Relaxed crystal structures

MgAlO(PO4) (P21/c), relaxed in r2SCAN:
{"group": "P2_1/c", "cell": {"a": 7.111, "b": 10.342, "c": 5.454, "beta": 98.53}, "sites": [["Mg", "4e", 0.0153, 0.142, 0.1163], ["Al", "4e", 0.36, 0.1747, 0.557], ["P", "4e", 0.2188, 0.5983, 0.9327], ["O", "4e", 0.0857, 0.6845, 0.06], ["O", "4e", 0.1105, 0.5457, 0.688], ["O", "4e", 0.2689, 0.219, 0.255], ["O", "4e", 0.2854, 0.0151, 0.6067], ["O", "4e", 0.3914, 0.6768, 0.8819]]}

VPO4 (Cmcm), relaxed in r2SCAN:
{"group": "Cmcm", "cell": {"a": 5.256, "b": 7.809, "c": 6.256}, "sites": [["V", "4a", 0, 0, 0], ["P", "4c", 0, 0.3504, 0.25], ["O", "8f", 0, 0.2435, 0.0471], ["O", "8g", 0.2428, 0.4659, 0.25]]}

NaVO(PO4) (P21/c), relaxed in r2SCAN:
{"group": "P2_1/a", "cell": {"a": 7.039, "b": 8.446, "c": 6.521, "beta": 114.96}, "sites": [["Na", "4e", 0.2197, 0.4157, 0.2446], ["V", "4e", 0.5237, 0.2613, 0.7457], ["P", "4e", 0.7486, 0.4331, 0.2497], ["O", "4e", 0.7502, 0.3176, 0.7517], ["O", "4e", 0.8985, 0.3182, 0.4279], ["O", "4e", 0.0912, 0.1721, 0.0618], ["O", "4e", 0.3672, 0.4636, 0.6435], ["O", "4e", 0.6263, 0.0378, 0.845]]}

NaTcO(PO4) (C2/c), relaxed in r2SCAN:
{"group": "C2/c", "cell": {"a": 6.649, "b": 8.545, "c": 7.199, "beta": 115.48}, "sites": [["Na", "4e", 0, 0.1691, 0.25], ["Tc", "4b", 0.5, 0, 0.5], ["P", "4e", 0, 0.1822, 0.75], ["O", "4e", 0.5, 0.0698, 0.75], ["O", "8f", 0.1777, 0.0732, 0.9052], ["O", "8f", 0.3981, 0.2165, 0.3661]]}

NaTcO(PO4) (C2/c), relaxed in HSE06:
{"group": "C2/c", "cell": {"a": 6.687, "b": 8.53, "c": 7.204, "beta": 115.66}, "sites": [["Na", "4e", 0, 0.1705, 0.25], ["Tc", "4b", 0.5, 0, 0.5], ["P", "4e", 0, 0.1813, 0.75], ["O", "4e", 0.5, 0.0688, 0.75], ["O", "8f", 0.1796, 0.0722, 0.9011], ["O", "8f", 0.404, 0.2169, 0.3694]]}

WO(PO4) (Pnma), relaxed in r2SCAN:
{"group": "Pnma", "cell": {"a": 11.258, "b": 5.29, "c": 6.635}, "sites": [["W", "4c", 0.0601, 0.25, 0.1673], ["P", "4c", 0.1556, 0.75, 0.4719], ["O", "4a", 0, 0, 0], ["O", "8d", 0.1259, 0.5126, 0.3516], ["O", "4c", 0.9131, 0.25, 0.3294], ["O", "4c", 0.212, 0.25, 0.0181]]}

KTcO(PO4) (Pnma), relaxed in r2SCAN:
{"group": "Pnma", "cell": {"a": 11.348, "b": 5.424, "c": 6.867}, "sites": [["K", "4c", 0.8863, 0.75, 0.3134], ["Tc", "4c", 0.0581, 0.25, 0.1625], ["P", "4c", 0.1545, 0.75, 0.4716], ["O", "4a", 0, 0, 0], ["O", "8d", 0.1233, 0.5169, 0.3576], ["O", "4c", 0.9093, 0.25, 0.3296], ["O", "4c", 0.2137, 0.25, 0.0168]]}

NaTcO(PO4) (Pna21), relaxed in r2SCAN:
{"group": "Pna2_1", "cell": {"a": 11.236, "b": 6.679, "c": 5.255}, "sites": [["Na", "4a", 0.8981, 0.2994, 0.77], ["Tc", "4a", 0.0575, 0.1647, 0.255], ["P", "4a", 0.1556, 0.475, 0.7775], ["O", "4a", 0.0097, 0.0332, 0.9624], ["O", "4a", 0.1015, 0.3341, 0.5805], ["O", "4a", 0.1302, 0.4004, 0.0499], ["O", "4a", 0.8982, 0.3137, 0.2495], ["O", "4a", 0.21, -0.0072, 0.2382]]}

FePO4 (Cmcm), relaxed in r2SCAN:
{"group": "Cmcm", "cell": {"a": 5.232, "b": 7.802, "c": 6.357}, "sites": [["Fe", "4a", 0, 0, 0], ["P", "4c", 0, 0.3489, 0.25], ["O", "8f", 0, 0.241, 0.0513], ["O", "8g", 0.243, 0.4655, 0.25]]}

RbFe2O2(PO4) (I-42d), relaxed in r2SCAN:
{"group": "I-42d", "cell": {"a": 5.492, "c": 24.096}, "sites": [["Rb", "4b", 0, 0, 0.5], ["Fe", "8c", 0, 0, 0.3322], ["P", "4a", 0, 0, 0], ["O", "8d", 0.5752, 0.25, 0.125], ["O", "16e", 0.2238, 0.0704, 0.0351]]}

CaFeO(PO4) (P21/c), relaxed in r2SCAN:
{"group": "P2_1/c", "cell": {"a": 7.461, "b": 11.244, "c": 5.638, "beta": 93.6}, "sites": [["Ca", "4e", 1.0299, 0.1467, 0.1142], ["Fe", "4e", 0.3549, 0.1663, 0.6134], ["P", "4e", 0.2253, 0.5939, 0.9102], ["O", "4e", 0.0942, 0.6768, 0.027], ["O", "4e", 0.1394, 0.543, 0.6778], ["O", "4e", 0.2557, 0.2591, 0.3662], ["O", "4e", 0.273, 0.0087, 0.5866], ["O", "4e", 0.396, 0.664, 0.8599]]}

AgTcO(PO4) (Pna21), relaxed in r2SCAN:
{"group": "Pna2_1", "cell": {"a": 11.265, "b": 6.716, "c": 5.312}, "sites": [["Ag", "4a", 0.8796, 0.3137, 0.764], ["Tc", "4a", 0.0567, 0.1633, 0.246], ["P", "4a", 0.1548, 0.4718, 0.7651], ["O", "4a", 0.0083, 0.032, 0.9567], ["O", "4a", 0.1067, 0.3288, 0.5677], ["O", "4a", 0.131, 0.3938, 0.0349], ["O", "4a", 0.9007, 0.3189, 0.2395], ["O", "4a", 0.2107, -0.0023, 0.2319]]}

KTcO(PO4) (C2/c), relaxed in r2SCAN:
{"group": "C2/c", "cell": {"a": 6.837, "b": 8.993, "c": 7.34, "beta": 116.74}, "sites": [["K", "4e", 0, 0.1628, 0.25], ["Tc", "4b", 0.5, 0, 0.5], ["P", "4e", 0, 0.1924, 0.75], ["O", "4e", 0.5, 0.067, 0.75], ["O", "8f", 0.186, 0.09, 0.8964], ["O", "8f", 0.4146, 0.2096, 0.3727]]}

KTcO(PO4) (C2/c), relaxed in HSE06:
{"group": "C2/c", "cell": {"a": 6.841, "b": 8.931, "c": 7.305, "beta": 116.4}, "sites": [["K", "4e", 0, 0.168, 0.25], ["Tc", "4b", 0.5, 0, 0.5], ["P", "4e", 0, 0.1901, 0.75], ["O", "4e", 0.5, 0.0532, 0.75], ["O", "8f", 0.186, 0.0873, 0.8932], ["O", "8f", 0.4177, 0.2118, 0.3762]]}

KTcO(PO4) (Pna21), relaxed in r2SCAN:
{"group": "Pna2_1", "cell": {"a": 12.889, "b": 6.451, "c": 10.77}, "sites": [["K", "4a", 0.3741, 0.7755, 0.688], ["K", "4a", 0.107, 0.6957, 0.9317], ["Tc", "4a", 0.3745, 0.5021, 0.9823], ["Tc", "4a", 0.2468, 0.2542, 0.7342], ["P", "4a", 0.499, 0.3348, 0.7319], ["P", "4a", 0.1815, 0.505, 0.4822], ["O", "4a", 0.4879, 0.4853, 0.8417], ["O", "4a", 0.5074, 0.4649, 0.6125], ["O", "4a", 0.4028, 0.1923, 0.7176], ["O", "4a", 0.5924, 0.1886, 0.7513], ["O", "4a", 0.2254, 0.9679, 0.3552], ["O", "4a", 0.2242, 0.0435, 0.6092], ["O", "4a", 0.1108, 0.3174, 0.4552], ["O", "4a", 0.1105, 0.691, 0.5061], ["O", "4a", 0.2549, 0.5361, 0.3702], ["O", "4a", 0.2538, 0.4655, 0.5939]]}

KTcO(PO4) (P4122), relaxed in r2SCAN:
{"group": "P4_122", "cell": {"a": 6.522, "c": 10.716}, "sites": [["K", "4c", 0.2839, 0.2839, 0.375], ["Tc", "4a", 0, 0.2453, 0], ["P", "4b", 0.5, 0.1608, 0], ["O", "4c", 0.9548, 0.9548, 0.375], ["O", "8d", 0.3111, 0.2978, 0.0228], ["O", "8d", 0.4697, 0.0205, 0.8862]]}

NaTcO(PO4) (Pna21), relaxed in r2SCAN:
{"group": "Pna2_1", "cell": {"a": 12.71, "b": 6.329, "c": 10.67}, "sites": [["Na", "4a", 0.3352, 0.7859, 0.71], ["Na", "4a", 0.0994, 0.7403, 0.9103], ["Tc", "4a", 0.3739, 0.5204, 0.9733], ["Tc", "4a", 0.2316, 0.2659, 0.7403], ["P", "4a", 0.484, 0.3338, 0.7174], ["P", "4a", 0.1846, 0.5219, 0.4808], ["O", "4a", 0.4738, 0.5176, 0.8121], ["O", "4a", 0.4924, 0.4285, 0.5848], ["O", "4a", 0.3858, 0.1902, 0.7208], ["O", "4a", 0.5758, 0.1848, 0.7517], ["O", "4a", 0.243, 0.9962, 0.3601], ["O", "4a", 0.21, 0.0454, 0.6179], ["O", "4a", 0.1143, 0.3352, 0.4431], ["O", "4a", 0.1106, 0.7099, 0.493], ["O", "4a", 0.271, 0.5459, 0.3793], ["O", "4a", 0.245, 0.4874, 0.6041]]}

NaTcO(PO4) (Pnma), relaxed in r2SCAN:
{"group": "Pnma", "cell": {"a": 7.369, "b": 6.527, "c": 7.847}, "sites": [["Na", "4a", 0, 0, 0], ["Tc", "4c", 0.3556, 0.75, 0.2231], ["P", "4c", 0.3778, 0.25, 0.1103], ["O", "4c", 0.0985, 0.75, 0.1813], ["O", "4c", 0.7823, 0.75, 0.0164], ["O", "4c", 0.062, 0.25, 0.4831], ["O", "8d", 0.8648, 0.4367, 0.2708]]}
